Relaxed structures: amorphous Ta44Si36La20 oxynitride with 40% N

A learned potential made each cell by melting and quenching, and set its density. DFT then relaxed only the atoms.

A cell of the glass (La6N21O32Si11Ta13), relaxed in r2SCAN:
83
Lattice="10.5523 0 0 0 10.5523 0 0 0 10.5523" pbc="T T T"
O 1.953 3.228 0.112
Ta 0.663 4.521 0.1
N 9.486 3.669 0.562
Si 0.441 7.486 0.605
N 6.951 2.621 0.732
Ta 3.242 9.529 0.746
N 8.196 10.416 0.704
N 1.305 8.936 0.751
O 5.174 10.343 0.883
Ta 10.292 10.29 0.925
O 2.735 0.721 1.01
N 9.446 8.064 1.042
N 1.283 6.119 1.195
O 4.593 3.969 1.385
O 7.063 7.362 1.353
Ta 6.583 0.721 1.564
O 0.002 1.396 1.943
Si 6.029 3.414 1.93
La 4.791 6.193 2.013
Si 9.913 2.926 2.121
N 0.684 3.921 2.443
O 3.731 8.465 2.408
Ta 8.167 8.571 2.516
La 2.814 2.537 2.657
O 6.65 4.704 2.722
O 5.632 2.032 2.771
Si 1.341 5.439 2.792
O 9.806 9.729 2.919
N 6.979 10.088 3.171
O 8.787 2.948 3.256
N 2.932 5.12 3.27
O 1.945 9.965 3.539
Si 3.271 9.133 3.835
N 0.469 6.399 3.916
O 8.456 7.473 3.94
O 4.446 10.194 4.237
La 8.609 5.003 4.301
Ta 0.229 10.523 4.415
Si 6.028 9.915 4.576
N 1.027 1.698 4.747
Si 3.425 4.839 4.858
O 4.815 5.69 5.032
N 3.104 7.884 4.987
N 3.491 3.176 5.197
N 6.268 8.325 5.171
O 9.125 0.067 5.309
Ta 1.283 7.096 5.405
O 0.482 8.91 5.55
O 6.296 0.268 5.946
O 10.113 3.847 5.855
O 2.218 5.379 5.901
Ta 4.83 7.455 5.944
Ta 1.244 3.024 6.113
La 8.632 8.409 6.348
O 7.571 5.724 6.488
La 8.697 1.864 6.813
Si 4.157 2.839 6.765
O 10.521 6.696 6.916
O 4.165 1.206 7.153
N 4.488 9.028 7.243
Si 5.271 0.008 7.279
N 5.608 3.585 7.269
O 0.519 1.878 7.406
O 2.769 3.169 7.602
Ta 6.399 5.169 7.836
N 4.943 6.498 7.809
O 8.914 10.212 7.848
O 2.053 7.162 8.33
Si 0.628 6.308 8.361
N 6.218 0.16 8.658
O 0.855 4.729 8.682
Ta 3.797 7.875 8.702
O 8.288 2.566 8.874
N 7.612 8.053 8.993
La 2.137 1.432 9.104
Ta 7.765 9.997 9.286
O 3.175 9.709 9.389
N 7.46 5.074 9.663
N 10.262 6.705 9.739
O 0.079 0.494 9.876
Si 8.003 3.434 10.199
Ta 8.194 6.881 10.291
O 4.205 7.67 10.527

A cell of the glass (La6N21O30Si10Ta13), relaxed in r2SCAN:
80
Lattice="10.427 0 0 0 10.427 0 0 0 10.427" pbc="T T T"
La 1.814 1.367 0.04
O 8.454 5.134 0.335
Ta 0.287 4.593 0.418
O 1.991 3.756 0.575
La 0.084 8.181 0.672
Si 4.794 2.113 1.137
Ta 6.08 9.527 1.088
O 8.204 9.259 1.345
O 0.994 6.052 1.403
La 8.554 1.293 1.762
O 10.032 3.541 1.831
O 5.026 3.599 1.765
N 5.807 0.84 1.966
O 3.388 1.656 1.962
La 6.701 5.198 1.953
O 0.68 10.002 2.238
La 2.87 4.747 2.533
N 6.58 8.004 2.585
N 4.244 9.056 2.556
O 4.59 6.263 2.73
Si 8.103 8.731 2.948
O 7.799 3.252 3.041
Si 5.038 7.718 3.302
N 9.397 7.719 3.314
Ta 4.306 0.317 3.355
O 8.242 10.158 3.73
N 10.147 1.73 3.869
Ta 9.475 3.502 3.934
Ta 0.744 0.157 3.992
N 0.421 4.927 4.233
O 2.545 0.749 4.357
O 8.158 5.491 4.678
Ta 9.84 6.654 4.779
N 5.341 0.055 4.911
O 4.996 7.692 4.921
N 3.143 4.564 5.144
N 1.472 6.968 5.241
Si 1.618 5.234 5.503
N 0.821 9.695 5.744
La 7.486 1.024 5.781
N 6.119 3.19 5.823
N 8.891 3.183 5.814
Si 1.732 8.321 6.25
Ta 7.391 4.55 6.261
Ta 5.347 9.029 6.292
Ta 4.344 3.834 6.441
O 3.595 2.095 6.54
N 7.219 8.846 6.557
Ta 2.339 0.697 6.655
N 9.465 7.125 6.738
N 3.159 9.174 6.752
O 0.861 1.892 6.87
N 0.765 4.877 6.998
O 5.799 5.468 7.002
Ta 9.969 3.197 7.517
O 5.5 0.279 7.649
Si 8.305 8.097 7.597
Si 0.31 6.381 7.741
O 1.431 7.628 7.768
O 8.73 1.383 7.938
O 4.932 7.804 7.908
N 8.339 4.438 8.02
O 3.781 4.52 8.153
O 2.536 0.401 8.503
O 9.054 9.197 8.6
Ta 4.817 6.032 8.731
O 7.678 7.016 8.73
Ta 3.278 8.768 8.948
Si 8.654 0.286 9.156
Si 5.519 0.582 9.245
Si 8.51 5.663 9.208
N 10.193 6.123 9.329
O 0.076 3.199 9.377
O 3.341 6.94 9.59
N 4.693 1.889 9.925
N 7.103 0.294 9.955
N 4.771 9.526 10.033
O 5.808 5.647 10.187
O 1.918 9.124 10.227
O 9.824 0.587 10.269

A cell of the glass (La6N21O32Si11Ta13), relaxed in r2SCAN:
83
Lattice="10.5523 0 0 0 10.5523 0 0 0 10.5523" pbc="T T T"
La 3.787 0.922 0.526
N 7.397 5.321 0.513
N 10.353 4.111 0.623
Ta 5.617 5.852 0.599
N 7.958 8.494 0.583
O 5.538 2.606 0.694
La 1.544 8.193 0.657
O 10.029 6.981 0.804
Si 1.499 4.341 0.94
N 2.269 2.878 1.207
Ta 5.973 8.836 1.38
N 9.419 1.625 1.837
O 4.252 9.559 1.833
O 4.699 4.725 1.937
Si 5.29 3.189 2.207
O 5.802 7.031 2.256
Ta 8.833 8.237 2.352
O 10.331 9.401 2.412
O 1.782 5.042 2.477
O 2.119 7.632 2.845
N 7.268 9.31 2.938
O 1.919 0.674 3.046
N 4.255 1.978 2.954
Ta 10.451 0.731 3.119
Ta 2.376 2.683 3.154
N 6.276 3.49 3.616
Si 2.017 6.238 3.631
N 8.978 6.79 3.642
O 0.505 2.592 3.711
La 8.594 3.132 4.062
La 3.103 9.441 4.253
La 5.76 6.089 4.407
Si 6.607 9.655 4.508
O 9.31 0.808 4.579
O 3.362 6.163 4.593
O 5.265 8.736 4.576
Ta 5.106 2.31 4.907
N 3.186 3.537 4.901
N 0.934 5.935 4.929
N 6.548 0.821 4.972
Si 9.826 6.309 5.016
O 0.983 9.099 5.235
O 9.163 4.978 5.744
N 7.678 9.234 5.741
O 3.95 0.795 5.782
Ta 2.347 4.835 6.079
O 6.978 6.649 6.285
O 9.604 7.536 6.307
Ta 8.051 0.603 6.356
O 5.552 3.288 6.408
N 8.416 2.557 6.583
N 0.791 3.631 6.558
Si 0.14 8.885 6.553
Si 7.87 7.888 6.702
O 9.805 10.212 7.031
O 3.463 9.245 7.211
Si 3.517 0.367 7.308
Ta 9.596 3.813 7.336
N 1.951 1.035 7.577
N 2.808 6.364 7.634
Si 1.586 2.689 7.819
N 2.871 3.788 8.025
N 1.006 8.746 8.03
O 7.229 0.501 8.055
Si 2.644 8.054 8.082
O 7.941 8.314 8.273
O 4.414 0.957 8.531
O 9.331 5.284 8.624
Ta 0.56 0.121 8.738
La 5.955 2.724 8.656
N 0.188 2.406 8.818
Si 3.109 5.22 8.923
O 4.638 5.12 9.573
O 3.056 8.09 9.633
Ta 7.788 9.695 9.638
N 9.391 0.242 9.816
O 8.093 2.944 9.762
O 2.107 5.361 10.306
O 1.607 10.445 10.27
Ta 9.567 2.214 10.503
Ta 9.198 5.514 10.511
O 5.525 7.615 10.463
O 6.166 10.302 10.536

A cell of the glass (La6N21O32Si11Ta13), relaxed in r2SCAN:
83
Lattice="10.5523 0 0 0 10.5523 0 0 0 10.5523" pbc="T T T"
N 2.432 10.007 0.069
Ta 6.374 8.72 0.233
N 9.839 6.139 0.261
N 4.656 7.481 0.439
N 6.835 4.905 0.909
O 3.859 3.06 0.967
O 2.168 5.014 1.03
N 10.357 0.243 1.073
Ta 0.894 6.508 1.128
Ta 10.161 2.462 1.165
Si 1.29 9.928 1.326
O 7.975 9.357 1.35
O 0.597 8.432 1.598
O 8.38 1.56 1.894
Si 8.89 0.001 1.956
Si 3.222 4.187 1.987
O 5.31 9.337 2.026
O 4.398 5.367 2.093
La 4.451 1.227 2.262
O 9.861 3.936 2.42
O 1.001 2.136 2.496
Ta 4.556 7.559 2.462
Ta 6.301 4.877 2.683
O 2.235 10.379 2.654
O 5.836 3.039 3.046
O 0.697 5.985 3.059
N 2.813 7.547 3.148
N 3.027 3.569 3.534
N 6.037 6.77 3.542
O 8.939 10.285 3.578
O 7.865 4.728 3.747
Si 1.637 2.698 3.862
Ta 9.767 4.862 4.141
Si 2.056 10.345 4.297
O 5.731 0.51 4.354
Ta 1.299 7.387 4.437
La 7.482 2.159 4.467
O 2.037 1.351 4.744
N 0.743 9.385 4.721
N 0.615 3.536 4.919
N 9.987 6.693 4.933
O 3.381 9.76 4.983
Si 9.755 10.081 4.977
Si 6.242 6.841 5.3
O 9.73 1.116 5.529
O 5.534 8.298 5.629
N 8.85 3.745 5.802
Ta 5.09 10.117 5.78
N 5.553 5.393 5.874
O 8.916 9.072 5.906
La 3.449 4.588 5.965
N 2.11 6.67 6.001
Si 10.191 2.684 6.074
N 7.671 6.646 6.264
Si 9.184 7.451 6.274
N 6.257 2.929 6.543
O 4.203 0.988 6.937
Ta 7.215 4.665 6.892
O 6.524 10.373 7.085
Si 5.128 2.254 7.577
N 0.319 2.474 7.604
N 10.233 7.532 7.663
Ta 1.554 7.072 7.829
O 3.916 3.247 8.101
O 2.316 8.95 8.067
O 8.932 4.816 8.297
O 1.312 5.146 8.368
O 3.563 6.77 8.594
Si 6.284 0.004 8.673
O 6.542 4.91 8.716
La 2.199 1.196 8.797
O 5.807 1.553 8.923
Ta 0.043 3.817 8.94
N 5.106 9.513 9.345
O 7.535 10.079 9.575
Ta 3.432 8.509 9.683
La 4.525 5.118 9.911
La 9.546 8.554 9.881
Ta 8.067 5.41 10.076
N 7.447 7.319 10.065
O 1.602 7.365 10.06
N 0.94 2.657 10.247
O 9.103 3.521 10.39

A cell of the glass (La5N20O30Si10Ta13), relaxed in r2SCAN:
78
Lattice="10.3133 0 0 0 10.3133 0 0 0 10.3133" pbc="T T T"
O 5.723 1.959 0.208
O 1.853 9.05 0.698
Si 6.718 6.64 0.751
Si 1.242 7.433 0.784
Si 7.687 9.691 0.888
N 7.703 5.3 1.133
N 5.08 6.534 1.107
O 9.272 10.078 1.077
O 7.293 8.131 1.251
Ta 3.816 5.153 1.492
O 2.394 6.572 1.511
Ta 0.621 3.07 1.704
O 6.652 0.152 1.938
O 9.062 2.541 1.854
O 4.955 3.727 1.97
O 1.342 1.218 2.142
N 0.182 7.719 2.094
Ta 5.621 1.957 2.173
O 2.173 4.005 2.268
La 4.7 8.837 2.4
Ta 8.177 4.155 2.539
O 10.059 4.664 2.536
Ta 0.342 9.537 2.464
N 4.105 1.062 2.87
O 6.942 2.737 3.32
Si 2.5 0.938 3.374
O 3.827 5.766 3.608
N 2.137 9.584 3.707
O 6.175 7.215 3.768
La 1.188 5.933 3.916
O 9.626 9.807 3.966
O 7.841 5.032 4.213
Si 4.835 6.608 4.547
O 1.878 1.912 4.56
N 9.527 7.187 4.835
N 4.075 8.038 5.034
Ta 7.687 6.822 5.117
O 0.131 4.301 5.279
N 7.701 8.878 5.691
Ta 9.665 8.879 5.691
Ta 2.674 9.016 5.693
O 5.432 2.174 5.814
O 5.579 5.829 5.768
Si 1.699 1.319 6.09
La 7.154 3.518 6.07
O 0.799 10.251 6.097
N 1.425 7.547 6.255
N 3.213 0.593 6.448
Si 0.248 3.862 6.786
N 7.753 6.173 6.94
Si 4.441 1.673 6.953
O 7.892 1.252 7.104
N 0.967 2.362 7.187
Ta 7.322 9.767 7.387
O 9.113 3.707 7.622
O 5.87 8.42 7.605
O 9.169 9.314 7.738
N 3.756 2.99 7.802
N 1.218 4.865 7.805
Ta 5.968 6.558 7.762
Ta 2.051 6.691 7.921
O 5.421 0.794 8.036
N 3.969 6.041 7.961
O 2.843 8.675 8.08
O 6.004 4.482 8.314
Si 4.388 4.413 8.519
La 9.504 1.34 8.821
Ta 2.032 3.268 8.905
La 9.156 5.567 9.137
O 2.028 1.199 9.32
O 6.979 6.762 9.435
N 0.88 7 9.513
Ta 2.802 9.829 9.546
N 7.281 10.188 9.595
Si 5.708 0.58 9.66
N 3.385 4.326 9.958
N 0.478 3.268 10.145
N 4.494 9.883 10.295

A cell of the glass (La6N21O32Si11Ta13), relaxed in r2SCAN:
83
Lattice="10.5523 0 0 0 10.5523 0 0 0 10.5523" pbc="T T T"
O 6.037 4.668 0.013
O 3.497 1.923 0.09
O 1.573 4.351 0.191
O 1.938 9.382 0.259
N 10.086 10.511 0.402
Ta 8.848 1.279 0.694
N 9.931 3.007 0.799
Ta 3.287 0.074 0.877
O 10.461 7.171 1.014
Si 6.718 4.501 1.458
Si 5.757 8.541 1.546
N 8.182 5.4 1.605
O 7.326 2.966 1.78
N 4.802 9.979 1.779
O 7.352 8.567 1.864
La 1.994 3.262 2.172
Ta 9.217 4.048 2.397
O 2 6.927 2.385
O 8.178 0.81 2.504
O 2.81 1.008 2.505
Si 0.346 6.762 2.498
N 4.954 7.453 2.644
O 0.254 5.088 2.659
O 5.831 4.815 2.775
O 5.217 2.09 3.133
O 0.195 2.563 3.537
Ta 4.414 0.296 3.737
Ta 6.998 1.926 3.668
Ta 3.195 7.5 3.772
N 10.073 7.456 3.773
La 8.484 9.319 3.898
Ta 5.838 6.331 4.034
O 6.285 0.106 4.226
N 8.34 3.505 4.151
N 3.309 9.331 4.261
N 4.161 6.176 4.887
N 6.95 7.756 4.886
O 8.793 1.154 5.247
N 1.769 7.001 5.243
Ta 10.076 2.648 5.328
O 3.955 1.069 5.446
O 3.485 3.676 5.42
Si 0.095 7.403 5.368
O 0.859 4.221 5.516
O 6.895 5.331 5.572
N 6.382 2.581 5.704
Si 7.554 3.866 5.682
Ta 2.38 5.257 5.938
N 0.032 8.963 6.117
La 2.309 9.767 6.43
O 0.677 1.591 6.524
Ta 4.528 2.631 6.539
N 8.919 3.786 6.726
N 9.623 6.661 6.745
Ta 7.287 7.247 6.737
La 7.319 0.61 7.498
Si 9.784 8.346 7.503
O 5.388 9.774 7.514
O 4.886 4.265 7.627
N 5.544 7.122 7.584
N 8.126 8.795 7.587
O 2.256 5.437 7.711
Si 9.152 5.206 7.774
N 2.975 1.87 7.882
Si 1.302 1.699 8.036
O 2.941 8.409 8.204
N 7.576 5.759 8.301
O 5.408 1.869 8.356
O 1.111 0.193 8.678
Ta 4.745 8.493 8.702
Ta 5.608 5.495 8.791
O 0.465 2.69 8.939
Si 4.045 1.456 9.129
N 10.505 8.369 9.053
N 10.069 5.18 9.209
O 4.185 6.487 9.624
O 4.128 10.428 9.625
O 7.843 1.194 9.722
La 1.763 6.618 9.698
Si 0.551 9.73 9.878
Si 0.165 3.866 10.024
O 5.79 8.323 10.446
La 8.506 7.295 10.454
